Relaxed crystal structures

NaHf2N3 (P63/mmc), relaxed in r2SCAN:
{"group": "P6_3/mmc", "cell": {"a": 3.224, "c": 17.354}, "sites": [["Hf", "4f", "1/3", "2/3", 0.082], ["Na", "2c", "1/3", "2/3", 0.25], ["N", "2a", 0, 0, 0], ["N", "4f", "1/3", "2/3", 0.6391]]}

NaZr2N3 (P63/mmc), relaxed in r2SCAN:
{"group": "P6_3/mmc", "cell": {"a": 3.276, "c": 16.786}, "sites": [["Zr", "4f", "1/3", "2/3", 0.0854], ["Na", "2b", 0, 0, 0.25], ["N", "2a", 0, 0, 0], ["N", "4f", "1/3", "2/3", 0.6436]]}

NaU2N3 (P63/mmc), relaxed in r2SCAN:
{"group": "P6_3/mmc", "cell": {"a": 3.492, "c": 17.23}, "sites": [["U", "4f", "1/3", "2/3", 0.084], ["Na", "2b", 0, 0, 0.25], ["N", "2a", 0, 0, 0], ["N", "4f", "1/3", "2/3", 0.6442]]}

NaZr2N3 (C2/m), relaxed in r2SCAN:
{"group": "C2/m", "cell": {"a": 5.687, "b": 9.804, "c": 5.666, "beta": 109.66}, "sites": [["Na", "4g", 0, 0.166, 0], ["Zr", "2b", 0, 0.5, 0], ["Zr", "2c", 0, 0, 0.5], ["Zr", "4h", 0, 0.3335, 0.5], ["N", "4i", 0.2831, 0, 0.2685], ["N", "8j", 0.2468, 0.3454, 0.2772]]}
